Relaxed structures from a DFT study of an N dangling bond (backed by two Ga and one Al) near the interface of Si3N4 on the polar faces of Al0.25Ga0.75N

They can include metastable forms and reference structures, such as a clean host or a free molecule. Learned potentials proposed many of the starting structures, and made any amorphous part.

A reaction's end (Al20Ga55H22N146Si50, charge +1), relaxed in r2SCAN:
293
Lattice="11.4786 0 0 -0.4415 11.4701 0 -0.3003 -0.2072 23.7841" pbc="T T T"
H 7.262 10.325 0.015
N 10.193 1.208 0.473
N 0.037 6.635 0.533
N 9.17 4.415 0.676
N 6.982 1.985 0.775
N 3.829 2.717 0.833
N 0.741 3.533 0.838
N 6.085 5.033 0.763
N 10.549 9.696 0.833
N 4.295 11.081 0.769
N 8.301 7.38 0.917
N 5.237 8.047 0.906
N 3.09 5.802 0.97
N 2.099 8.906 1.002
N 7.459 10.429 1
N 1.621 0.453 1.05
Ga 8.728 2.508 1.243
Ga 10.137 7.869 1.332
Al 9.237 10.975 1.318
Ga 6.528 0.28 1.421
Al 0.364 1.721 1.383
Ga 5.688 3.196 1.399
Ga 10.946 4.892 1.399
Ga 7.833 5.582 1.443
Ga 1.791 7.094 1.351
Al 0.836 10.162 1.429
Ga 3.387 0.902 1.456
Ga 2.568 4.088 1.464
Al 4.767 6.281 1.45
Ga 6.976 8.639 1.54
Ga 3.861 9.321 1.483
N 8.783 2.522 3.248
N 9.214 10.949 3.233
N 0.343 1.772 3.287
N 10.957 4.853 3.309
N 10.102 7.851 3.291
N 6.521 0.216 3.367
N 3.486 0.961 3.394
N 5.658 3.327 3.354
N 2.572 4.059 3.406
N 7.821 5.553 3.364
N 4.819 6.332 3.368
N 1.734 7.098 3.391
N 6.948 8.617 3.447
N 3.913 9.333 3.435
N 0.84 10.115 3.361
Ga 1.675 0.466 3.942
Ga 10.081 1.247 3.95
Ga 6.992 2.019 3.932
Ga 9.196 4.293 3.95
Al 3.042 5.83 3.932
Ga 10.529 9.661 3.936
Ga 3.903 2.761 3.993
Ga 0.797 3.535 3.974
Al 6.085 5.062 3.972
Ga -0.039 6.614 3.992
Ga 8.33 7.349 3.973
Al 5.216 8.086 4.013
Al 2.138 8.867 3.958
Ga 7.445 10.44 3.967
Ga 4.345 11.144 4.038
N 1.691 0.472 5.906
N 10.093 1.233 5.898
N 6.985 1.962 5.902
N 3.892 2.755 5.933
N 0.773 3.55 5.925
N 9.25 4.303 5.899
N 6.105 5.046 5.857
N 2.999 5.844 5.854
N -0.035 6.562 5.942
N 8.334 7.363 5.91
N 5.191 8.129 5.894
N 2.159 8.857 5.882
N 10.53 9.657 5.885
N 7.418 10.46 5.919
N 4.366 11.136 5.989
Al 6.545 0.217 6.531
Ga 8.757 2.505 6.514
Ga 5.668 3.263 6.533
Ga 2.567 4.055 6.528
Al 10.978 4.807 6.523
Ga 7.872 5.562 6.494
Ga 4.774 6.322 6.518
Al 1.72 7.102 6.482
Ga 10.11 7.877 6.53
Ga 6.975 8.646 6.501
Al 3.888 9.367 6.513
Ga 0.832 10.147 6.542
Ga 9.206 10.921 6.543
Ga 3.453 0.969 6.569
Ga 0.379 1.744 6.565
N 6.536 0.217 8.435
N 10.99 4.792 8.419
N 7.825 5.555 8.431
N 1.726 7.098 8.376
N 6.945 8.627 8.446
N 3.92 9.33 8.407
N 3.422 1.005 8.531
N 0.416 1.704 8.534
N 8.756 2.504 8.455
N 5.629 3.285 8.493
N 2.61 4.008 8.489
N 4.826 6.316 8.478
N 10.105 7.912 8.472
N 0.846 10.194 8.52
N 9.211 10.918 8.494
Ga 9.197 4.313 9.025
Al 6.106 5.034 9.046
Ga -0.039 6.605 9.021
Ga 8.313 7.361 9.009
Al 5.221 8.093 9.022
Ga 10.086 1.238 9.109
Ga 6.98 1.998 9.088
Al 3.898 2.758 9.102
Ga 0.839 3.519 9.132
Ga 3.019 5.818 9.084
Ga 2.153 8.859 9.104
Ga 7.427 10.408 9.078
Ga 4.308 11.134 9.059
Al 1.717 0.455 9.168
Ga 10.559 9.695 9.182
N 9.193 4.312 10.949
N 6.129 5.001 10.943
N -0.018 6.642 10.945
N 8.343 7.381 10.92
N 5.21 8.086 10.912
N 3.903 2.765 11.007
N 2.966 5.84 11.04
N 7.433 10.409 11.04
N 4.262 11.048 11.002
N 1.69 0.456 11.1
N 10.07 1.296 11.055
N 7.038 1.978 11.062
N 0.819 3.497 11.136
N 2.179 8.804 11.075
N 10.559 9.754 11.205
Ga 10.964 4.867 11.518
Ga 4.786 6.273 11.545
Ga 6.467 0.162 11.578
Al 8.785 2.578 11.574
Ga 5.674 3.229 11.62
Ga 7.862 5.62 11.572
Ga 10.098 7.901 11.591
Ga 6.983 8.597 11.553
Al 3.927 9.266 11.597
Ga 3.481 0.965 11.706
Al 0.351 1.708 11.655
Al 1.668 7.071 11.666
Ga 9.132 11.024 11.747
Ga 2.605 4.056 11.767
Ga 0.942 10.116 11.855
H 0.228 1.523 13.236
H 3.759 1.133 13.29
N 6.097 -0.008 13.411
N 8.934 2.945 13.382
N 10.785 5.199 13.446
N 6.975 8.282 13.444
N 8.066 5.77 13.493
N 5.004 6.106 13.452
N 1.396 7.139 13.546
N 9.988 7.811 13.488
N 4.055 8.688 13.551
N 5.579 3.139 13.73
N 2.965 4.27 13.668
N 9.024 -0.006 13.795
N 1.571 9.822 13.807
H 6.556 3.382 13.939
H -0.026 4.531 13.861
Si 9.141 4.563 13.929
H 4.258 9.624 13.942
Si 8.389 7.415 13.999
Si 5.486 7.623 14.038
Si -0.219 6.834 14.108
Si 4.58 4.65 14.217
H 0.442 2.66 14.287
Si 2.383 8.339 14.308
H 9.325 10.969 14.344
Si 5.607 1.331 14.423
Si 6.961 11.175 14.473
Si 8.836 1.716 14.556
N 0.545 3.396 15.002
N 7.257 1.376 15.133
Si 2.156 3.915 15.132
Si 0.893 10.602 15.096
N 1.527 0.805 15.364
N 10.668 10.651 15.518
N 9.194 4.323 15.6
N 3.348 2.758 15.719
N 5.687 7.65 15.75
N 8.46 7.85 15.706
N 4.655 0.475 15.757
N 10.09 1.838 15.762
N 6.585 10.173 15.78
N 4.72 4.836 15.947
N -0.386 6.787 15.861
Si 10.605 3.459 16.025
N 2.808 8.041 16.001
Si -0.104 0.81 16.122
Si 3.023 1.176 16.127
H 9.032 5.119 16.203
N 1.952 5.263 16.252
Si 7.034 8.585 16.288
Si 9.802 7.579 16.738
Si 4.373 7.929 16.744
N 1.28 10.021 16.737
Si 4.551 3.35 16.84
Si 5.27 10.87 16.765
H 6.431 2.067 16.913
Si 0.491 5.753 17.001
Si 3.448 5.399 17.055
Si -0.37 10.2 17.137
Si 2.504 9.165 17.439
N 4.24 9.582 17.367
N 11.072 4.209 17.466
N 5.702 2.364 17.571
H 6.813 6.043 17.69
N -0.144 0.317 17.849
N 2.593 1.354 17.779
N 10.29 8.915 17.77
N 9.403 6.436 17.943
N 4.059 6.704 17.95
N 6.856 0.123 18.017
N 3.497 4.002 18.05
N 7.084 8.766 18.001
H 1.988 0.636 18.153
N 0.604 6.746 18.434
H 8.752 2.136 18.494
Si 7.933 5.988 18.644
Si 7.37 10.362 18.724
Si 2.673 2.728 18.795
Si 10.063 3.883 18.907
Si 5.923 1.278 19.004
N 9.646 2.204 18.976
N 8.36 4.427 19.197
Si 10.574 6.51 19.227
N 2.116 8.841 19.168
Si 10.364 0.682 19.27
N 8.976 10.672 19.344
Si 10.101 9.299 19.462
Si 6.507 8.129 19.566
Si 4.281 6.283 19.674
N 4.993 -0.052 19.796
N 1.302 3.026 19.827
Si 1.609 7.266 19.778
N 10.937 4.976 19.93
N 3.814 2.299 19.976
N 5.427 4.904 20.01
N 2.567 5.859 20.121
N 7.511 6.867 20.097
N 4.903 7.923 20.117
N 6.402 2.481 20.222
N 9.893 7.778 20.163
N 6.647 9.757 20.167
N 2.139 0.32 20.347
Si 7.114 4.046 20.294
N -0.024 9.889 20.381
Si 1.728 10.062 20.406
Si 1.133 4.655 20.471
Si 3.777 0.73 20.645
Si 4.895 3.37 20.608
Si 4.792 9.745 20.645
Si 1.122 1.59 20.904
H -0.393 10.669 20.94
N 10.985 0.928 20.995
Si 8.696 7.375 21.332
N 0.681 7.358 21.378
H 0.162 8.234 21.358
N 3.161 9.896 21.478
Si 7.262 10.098 21.771
N 8.366 0.287 22.011
N 7.345 4.327 22.031
N 0.781 4.827 22.184
N 9.55 6.029 22.208
N 8.209 8.751 22.175
N 4.061 0.935 22.327
N 4.504 3.646 22.264
N 5.534 10.151 22.254
H 7.562 0.827 22.356
Si 9.802 1.26 22.372
N 1.654 2.275 22.405
N 10.105 3.039 22.371
H 5.46 6.14 22.384
Si -0.159 6.244 22.506
Si 8.954 4.408 22.689
Si 5.761 4.754 22.797
H 1.006 9.881 22.846
Si 4.047 10.818 22.804
Si 3.425 2.408 22.897
Si 0.361 3.349 22.898
H 0.832 10.609 22.968
H 10.212 9.462 23.594
H 7.942 7.332 23.69
H 4.96 7.899 23.67

A reaction's end (Al20Ga55H22N146Si50, charge +1), relaxed in r2SCAN:
293
Lattice="11.4786 0 0 -0.4415 11.4701 0 -0.3003 -0.2072 23.7841" pbc="T T T"
H 7.255 10.272 0.005
N 10.199 1.174 0.469
N 9.16 4.354 0.703
N 4.3 11.039 0.747
N 6.978 1.942 0.768
N 3.837 2.692 0.831
N 6.084 4.997 0.778
N -0.023 6.499 0.768
N 1.629 0.371 0.944
N 0.751 3.482 0.855
N 3.071 5.771 0.894
N 8.293 7.339 0.938
N 5.231 8.01 0.903
N 2.098 8.841 0.912
N 10.553 9.629 0.857
N 7.461 10.388 0.988
Ga 8.725 2.448 1.251
Al 9.251 10.923 1.307
Ga 6.521 0.234 1.412
Ga 3.352 0.837 1.426
Al 0.403 1.626 1.359
Ga 5.692 3.145 1.414
Ga 10.116 7.832 1.418
Al 0.868 10.112 1.408
Ga 2.549 3.994 1.501
Ga 10.92 4.775 1.497
Ga 7.841 5.54 1.47
Al 4.799 6.259 1.466
Ga 1.726 7.112 1.481
Ga 6.97 8.607 1.544
Ga 3.818 9.283 1.464
N 9.209 10.912 3.229
N 0.35 1.73 3.273
N 8.772 2.483 3.255
N 6.514 0.18 3.359
N 3.482 0.93 3.373
N 5.652 3.293 3.359
N 2.572 4.045 3.408
N 10.94 4.786 3.386
N 7.806 5.519 3.384
N 4.778 6.289 3.354
N 1.735 7.043 3.434
N 10.085 7.814 3.354
N 6.932 8.58 3.45
N 3.899 9.3 3.425
N 0.834 10.062 3.353
Ga 1.673 0.414 3.921
Ga 10.085 1.212 3.942
Ga 6.986 1.976 3.936
Ga 10.534 9.637 3.949
Ga 3.9 2.716 3.994
Ga 0.791 3.476 3.999
Ga 9.171 4.245 3.987
Al 6.069 5.026 3.98
Al 3.027 5.793 4.008
Ga -0.056 6.566 4.028
Ga 8.31 7.319 4.002
Al 5.194 8.064 4.011
Al 2.13 8.84 3.975
Ga 7.44 10.409 3.965
Ga 4.334 11.111 4.027
N 1.684 0.447 5.894
N 10.084 1.212 5.894
N 6.973 1.939 5.902
N 3.883 2.733 5.929
N 0.77 3.522 5.94
N 9.231 4.279 5.925
N 6.088 5.026 5.859
N 2.991 5.816 5.893
N 8.315 7.34 5.929
N 5.178 8.102 5.89
N 2.151 8.832 5.892
N 10.518 9.638 5.897
N 7.406 10.438 5.916
N -0.046 6.537 5.968
N 4.357 11.113 5.981
Al 6.532 0.195 6.529
Ga 8.746 2.476 6.52
Ga 5.657 3.241 6.536
Ga 2.56 4.022 6.549
Al 10.968 4.781 6.534
Ga 7.854 5.54 6.508
Ga 4.77 6.305 6.537
Al 1.707 7.084 6.5
Ga 10.095 7.86 6.537
Ga 6.959 8.63 6.504
Al 3.879 9.348 6.512
Ga 0.822 10.129 6.54
Ga 9.193 10.902 6.542
Ga 3.443 0.943 6.56
Ga 0.373 1.713 6.563
N 6.524 0.209 8.433
N 10.979 4.779 8.426
N 7.809 5.546 8.44
N 1.714 7.089 8.384
N 6.93 8.621 8.446
N 3.913 9.321 8.405
N 3.413 0.995 8.521
N 0.404 1.691 8.53
N 8.743 2.492 8.458
N 5.62 3.277 8.492
N 2.602 3.995 8.498
N 4.818 6.308 8.486
N 10.089 7.903 8.475
N 0.837 10.187 8.515
N 9.195 10.91 8.491
Ga 9.184 4.303 9.024
Ga -0.053 6.597 9.017
Ga 8.297 7.355 9.009
Al 5.211 8.086 9.026
Ga 10.074 1.229 9.105
Ga 6.968 1.99 9.09
Al 3.891 2.745 9.102
Ga 0.828 3.506 9.132
Al 6.094 5.025 9.055
Ga 3.01 5.809 9.085
Ga 2.144 8.854 9.095
Ga 7.414 10.402 9.078
Ga 4.297 11.127 9.053
Al 1.708 0.45 9.159
Ga 10.547 9.69 9.169
N 9.178 4.317 10.946
N 6.113 5.005 10.949
N -0.032 6.648 10.938
N 8.323 7.386 10.918
N 5.201 8.089 10.912
N 10.057 1.302 11.046
N 3.898 2.763 10.999
N 2.955 5.846 11.031
N 7.419 10.413 11.041
N 4.252 11.054 10.996
N 1.681 0.467 11.086
N 7.027 1.984 11.064
N 0.808 3.497 11.13
N 2.171 8.812 11.06
N 10.546 9.763 11.185
Ga 10.954 4.87 11.501
Ga 4.769 6.28 11.55
Ga 6.453 0.17 11.573
Al 0.339 1.711 11.643
Al 8.775 2.584 11.569
Ga 5.661 3.235 11.626
Ga 7.847 5.625 11.57
Al 1.659 7.08 11.645
Ga 10.08 7.912 11.57
Ga 6.969 8.602 11.558
Al 3.918 9.275 11.58
Ga 3.47 0.971 11.702
Ga 9.122 11.031 11.735
Ga 2.598 4.059 11.755
Ga 0.927 10.128 11.82
H 0.199 1.509 13.221
H 3.756 1.148 13.287
N 6.081 0.014 13.406
N 8.932 2.963 13.376
N 10.775 5.223 13.421
N 8.055 5.785 13.488
N 4.986 6.131 13.457
N 1.38 7.193 13.516
N 9.968 7.847 13.465
N 6.962 8.299 13.458
N 4.05 8.722 13.537
N 2.958 4.271 13.626
N 5.574 3.17 13.734
N 9.017 0.02 13.775
H -0.031 4.563 13.845
N 1.557 9.891 13.754
H 6.55 3.417 13.94
Si 9.134 4.585 13.915
H 4.264 9.663 13.911
Si 8.383 7.426 13.989
Si 5.472 7.636 14.037
Si -0.234 6.867 14.053
H 0.395 2.677 14.249
Si 4.548 4.674 14.205
Si 2.357 8.406 14.251
H 9.317 10.998 14.331
Si 5.592 1.362 14.418
Si 6.958 11.197 14.447
Si 8.824 1.734 14.544
N 0.522 3.409 14.965
Si 0.872 10.698 15.021
N 7.247 1.393 15.124
Si 2.158 3.885 15.062
N 1.512 0.894 15.328
N 10.657 10.702 15.49
N 9.185 4.346 15.589
N 3.382 2.785 15.706
N 8.462 7.852 15.708
N 4.664 0.513 15.765
N 10.063 1.857 15.766
N -0.408 6.788 15.793
N 5.673 7.658 15.776
N 6.618 10.193 15.761
Si 10.588 3.47 16.003
N 4.704 4.896 15.963
N 2.782 8.161 15.952
Si -0.109 0.857 16.115
Si 3.011 1.226 16.131
N 1.942 5.26 16.148
H 9.028 5.148 16.182
Si 7.043 8.604 16.283
Si 9.829 7.599 16.713
Si 4.325 8.012 16.684
N 1.292 10.159 16.653
Si 5.334 10.935 16.735
Si 4.547 3.385 16.844
H 6.443 2.132 16.898
Si 0.473 5.718 16.868
Si 3.39 5.391 17.005
Si -0.355 10.241 17.101
Si 2.562 9.382 17.305
N 4.295 9.653 17.309
N -0.389 4.21 17.438
N 5.721 2.413 17.571
H 6.914 6.067 17.724
N -0.139 0.342 17.834
N 2.558 1.422 17.776
N 10.374 8.92 17.761
N 6.917 0.161 18.006
N 9.505 6.466 17.95
N 3.743 6.8 17.988
N 7.13 8.794 17.992
N 3.491 4.058 18.059
H 1.983 0.695 18.175
N 0.726 6.722 18.253
H 8.863 2.187 18.465
Si 8.045 6.017 18.674
Si 7.428 10.388 18.715
Si 2.676 2.783 18.811
Si 10.156 3.919 18.931
Si 5.963 1.307 18.981
N 9.72 2.237 19.013
Si 2.179 7.217 18.955
N 2.204 8.945 18.984
N 8.442 4.453 19.234
Si 10.734 6.572 19.179
Si 10.41 0.693 19.285
N 9.04 10.662 19.349
Si 10.197 9.294 19.475
Si 6.593 8.146 19.559
N 5.033 -0.03 19.769
Si 4.367 6.266 19.814
N 3.864 2.317 19.943
N 1.348 3.114 19.886
N -0.44 5.064 19.917
N 5.474 4.915 20.024
N 7.621 6.914 20.099
N 4.981 7.903 20.083
N 6.45 2.493 20.217
N 2.584 6.007 20.157
N 10.095 7.758 20.211
N 6.686 9.78 20.153
N 2.18 0.34 20.336
Si 7.19 4.036 20.309
Si 1.788 10.055 20.337
N 0.067 9.891 20.375
Si 3.812 0.749 20.619
Si 4.943 3.364 20.608
Si 1.168 4.775 20.551
Si 4.851 9.788 20.62
Si 1.167 1.618 20.916
H -0.277 10.684 20.932
N 11.036 0.934 21.003
Si 8.809 7.395 21.333
N 3.2 9.879 21.421
H 0.073 8.348 21.627
Si 7.316 10.112 21.761
N 8.398 0.304 21.987
N 7.367 4.301 22.048
N 8.291 8.782 22.137
N 5.567 10.154 22.233
H 7.593 0.843 22.328
N 4.096 0.929 22.306
N 4.519 3.649 22.26
N 0.779 4.918 22.275
N 9.537 6.015 22.284
N 0.473 7.696 22.282
Si 9.843 1.249 22.382
N 1.695 2.325 22.405
N 10.142 3.043 22.38
H 5.49 6.112 22.41
Si 8.968 4.382 22.725
Si 5.796 4.72 22.817
Si -0.266 6.273 22.78
Si 4.062 10.8 22.786
Si 3.442 2.387 22.896
Si 0.387 3.373 22.913
H 1.133 8.137 22.935
H 10.238 9.349 23.618
H 2.685 5.558 23.658
H 7.97 7.264 23.709
H 4.963 7.871 23.668

A reaction's end (Al20Ga55H22N146Si50, charge +1), relaxed in r2SCAN:
293
Lattice="11.4786 0 0 -0.4415 11.4701 0 -0.3003 -0.2072 23.7841" pbc="T T T"
H 7.281 10.302 0.017
N 10.198 1.202 0.467
N 0.041 6.63 0.525
N 9.175 4.409 0.674
N 6.99 1.979 0.775
N 3.833 2.712 0.831
N 0.748 3.524 0.833
N 6.091 5.025 0.766
N 10.565 9.69 0.821
N 4.308 11.078 0.772
N 8.309 7.373 0.919
N 5.256 8.041 0.926
N 1.638 0.425 0.983
N 3.093 5.794 1.008
N 2.116 8.91 0.967
N 7.471 10.422 1
Ga 8.739 2.5 1.242
Ga 1.792 7.107 1.335
Ga 10.146 7.868 1.326
Al 9.251 10.966 1.312
Ga 6.537 0.272 1.418
Ga 3.383 0.886 1.444
Al 0.387 1.692 1.357
Ga 5.692 3.187 1.399
Ga 10.953 4.883 1.395
Ga 7.841 5.577 1.445
Al 0.857 10.16 1.421
Ga 2.568 4.067 1.47
Al 4.786 6.277 1.465
Ga 3.869 9.317 1.481
Ga 6.99 8.635 1.551
N 8.792 2.516 3.246
N 9.223 10.941 3.228
N 0.358 1.76 3.267
N 10.965 4.846 3.305
N 10.108 7.845 3.286
N 0.841 10.1 3.343
N 6.531 0.21 3.365
N 3.492 0.954 3.384
N 5.664 3.32 3.354
N 2.579 4.051 3.407
N 7.827 5.547 3.365
N 4.827 6.325 3.376
N 1.745 7.098 3.378
N 3.919 9.328 3.434
N 6.957 8.613 3.456
Ga 1.682 0.451 3.929
Ga 10.095 1.24 3.939
Ga 7.001 2.011 3.93
Ga 9.203 4.287 3.947
Al 3.047 5.824 3.929
Ga 10.541 9.655 3.934
Ga 3.909 2.749 3.99
Ga 0.801 3.521 3.967
Al 6.093 5.053 3.975
Ga -0.033 6.609 3.983
Ga 8.339 7.343 3.974
Al 5.222 8.084 4.014
Al 2.143 8.869 3.956
Ga 7.456 10.436 3.968
Ga 4.352 11.14 4.033
N 1.695 0.465 5.897
N 10.099 1.228 5.891
N 6.99 1.958 5.9
N 3.897 2.75 5.93
N 0.777 3.543 5.919
N 9.255 4.299 5.897
N 6.109 5.04 5.859
N 3.002 5.84 5.851
N -0.028 6.558 5.935
N 8.339 7.357 5.911
N 5.196 8.124 5.895
N 2.165 8.851 5.879
N 10.532 9.651 5.885
N 7.423 10.456 5.92
N 4.371 11.132 5.986
Al 6.549 0.212 6.529
Ga 8.764 2.499 6.509
Ga 5.672 3.257 6.532
Ga 2.571 4.049 6.522
Al 10.984 4.802 6.518
Ga 7.877 5.556 6.493
Ga 4.778 6.318 6.516
Al 1.725 7.099 6.481
Ga 10.115 7.873 6.528
Ga 6.981 8.642 6.499
Al 3.892 9.364 6.511
Ga 0.835 10.142 6.537
Ga 9.211 10.916 6.54
Ga 3.456 0.962 6.562
Ga 0.385 1.737 6.558
N 6.538 0.214 8.434
N 10.993 4.789 8.415
N 7.828 5.551 8.43
N 1.728 7.094 8.375
N 6.947 8.623 8.445
N 3.922 9.327 8.406
N 3.424 1 8.527
N 0.418 1.699 8.53
N 8.759 2.5 8.453
N 5.632 3.281 8.492
N 2.612 4.004 8.485
N 4.828 6.312 8.477
N 10.108 7.908 8.47
N 0.849 10.191 8.517
N 9.214 10.915 8.492
Ga 9.2 4.31 9.022
Al 6.109 5.03 9.044
Ga -0.037 6.602 9.019
Ga 8.316 7.358 9.007
Al 5.223 8.089 9.02
Ga 10.089 1.234 9.106
Ga 6.983 1.995 9.085
Al 3.9 2.754 9.098
Ga 0.841 3.515 9.126
Ga 3.021 5.813 9.082
Ga 2.155 8.856 9.101
Ga 7.43 10.405 9.075
Ga 4.31 11.131 9.055
Al 1.719 0.452 9.164
Ga 10.562 9.691 9.177
N 9.194 4.31 10.948
N 6.129 4.999 10.942
N -0.017 6.64 10.945
N 8.343 7.379 10.918
N 5.21 8.084 10.911
N 3.904 2.762 11.005
N 2.966 5.837 11.039
N 7.433 10.407 11.039
N 4.263 11.045 11.001
N 1.69 0.454 11.097
N 10.071 1.294 11.053
N 7.04 1.976 11.061
N 0.819 3.495 11.133
N 2.179 8.802 11.075
N 10.56 9.752 11.202
Ga 10.965 4.866 11.517
Ga 4.786 6.271 11.543
Ga 6.468 0.16 11.575
Al 8.787 2.576 11.572
Ga 5.675 3.227 11.617
Ga 7.863 5.619 11.57
Ga 10.097 7.9 11.589
Ga 6.983 8.595 11.552
Al 3.927 9.264 11.595
Ga 3.482 0.962 11.703
Al 0.352 1.707 11.652
Al 1.668 7.069 11.665
Ga 9.133 11.021 11.743
Ga 2.605 4.052 11.762
Ga 0.941 10.114 11.851
H 0.228 1.525 13.233
H 3.761 1.133 13.288
N 6.097 -0.007 13.408
N 8.934 2.944 13.381
N 10.783 5.201 13.446
N 6.972 8.283 13.444
N 8.064 5.771 13.492
N 5.001 6.107 13.451
N 1.394 7.138 13.546
N 9.986 7.814 13.486
N 4.052 8.688 13.551
N 5.578 3.139 13.731
N 2.965 4.268 13.667
N 9.023 -0.007 13.795
N 1.565 9.821 13.808
H 6.555 3.381 13.938
H -0.029 4.533 13.861
Si 9.138 4.564 13.928
H 4.256 9.625 13.941
Si 8.388 7.417 13.999
Si 5.484 7.624 14.037
Si -0.223 6.837 14.108
Si 4.58 4.65 14.217
H 0.44 2.66 14.285
Si 2.38 8.34 14.308
H 9.324 10.968 14.345
Si 5.605 1.331 14.42
Si 6.96 11.174 14.472
Si 8.836 1.715 14.554
N 0.541 3.397 14.999
N 7.255 1.376 15.131
Si 2.15 3.92 15.132
Si 0.888 10.6 15.098
N 1.523 0.805 15.364
N 10.664 10.65 15.523
N 9.19 4.323 15.598
N 3.34 2.762 15.72
N 8.459 7.857 15.707
N 4.652 0.478 15.754
N 10.088 1.837 15.762
N 5.684 7.652 15.75
N 6.58 10.175 15.779
N 4.716 4.838 15.946
N -0.392 6.792 15.86
Si 10.602 3.46 16.023
N 2.804 8.045 16.001
Si -0.107 0.809 16.126
Si 3.019 1.176 16.125
H 9.029 5.118 16.201
N 1.946 5.267 16.248
Si 7.031 8.588 16.289
Si 9.798 7.585 16.743
Si 4.368 7.932 16.743
N 1.277 10.022 16.739
Si 4.548 3.353 16.84
Si 5.266 10.872 16.765
H 6.427 2.068 16.914
Si 0.484 5.755 16.998
Si 3.442 5.402 17.052
Si -0.373 10.2 17.143
Si 2.5 9.168 17.444
N 4.235 9.584 17.369
N 11.068 4.211 17.463
N 5.698 2.364 17.57
H 6.806 6.046 17.687
N 2.593 1.354 17.777
N 10.291 8.919 17.785
N -0.145 0.319 17.854
N 9.395 6.438 17.943
N 4.053 6.706 17.947
N 6.851 0.124 18.018
N 3.49 4.002 18.045
N 7.081 8.77 18.001
H 1.991 0.634 18.153
N 0.593 6.748 18.429
H 8.748 2.136 18.487
Si 7.924 5.989 18.642
Si 7.368 10.364 18.726
Si 2.667 2.728 18.793
Si 10.056 3.885 18.902
Si 5.916 1.278 19.005
N 9.639 2.206 18.971
N 8.352 4.428 19.192
Si 10.565 6.513 19.228
N 2.098 8.847 19.174
Si 10.36 0.688 19.272
N 8.973 10.678 19.35
Si 10.099 9.306 19.483
Si 6.5 8.133 19.564
Si 4.274 6.284 19.671
N 4.982 -0.053 19.795
N 1.292 3.027 19.819
Si 1.596 7.266 19.77
N 10.93 4.976 19.927
N 3.806 2.303 19.977
N 5.42 4.906 20.006
N 2.556 5.856 20.105
N 7.498 6.867 20.096
N 4.893 7.929 20.111
N 6.394 2.48 20.221
N 9.876 7.779 20.163
N 6.64 9.761 20.166
N 2.132 0.321 20.346
Si 7.111 4.042 20.292
N -0.035 9.884 20.441
Si 1.714 10.065 20.421
Si 1.126 4.653 20.465
Si 3.769 0.732 20.646
Si 4.888 3.374 20.608
Si 4.783 9.75 20.645
Si 1.12 1.593 20.904
N 10.981 0.933 20.992
H -0.398 10.687 20.972
Si 8.683 7.374 21.333
N 0.654 7.349 21.354
H 0.163 8.242 21.356
N 3.142 9.903 21.491
Si 7.252 10.1 21.772
N 8.361 0.288 22.01
N 7.349 4.313 22.029
N 0.78 4.832 22.18
N 9.542 6.027 22.206
N 8.195 8.749 22.175
N 4.065 0.939 22.325
N 4.502 3.653 22.265
N 5.523 10.15 22.251
H 7.56 0.829 22.36
Si 9.802 1.257 22.373
N 1.66 2.287 22.395
N 10.11 3.039 22.37
H 5.5 6.136 22.387
Si -0.169 6.243 22.497
H 3.207 7.597 22.476
Si 8.957 4.402 22.687
H 3.255 6.875 22.657
Si 5.772 4.747 22.799
Si 4.038 10.82 22.809
Si 3.423 2.409 22.896
Si 0.367 3.351 22.894
H 10.238 9.462 23.58
H 7.942 7.327 23.693
H 4.977 7.885 23.69
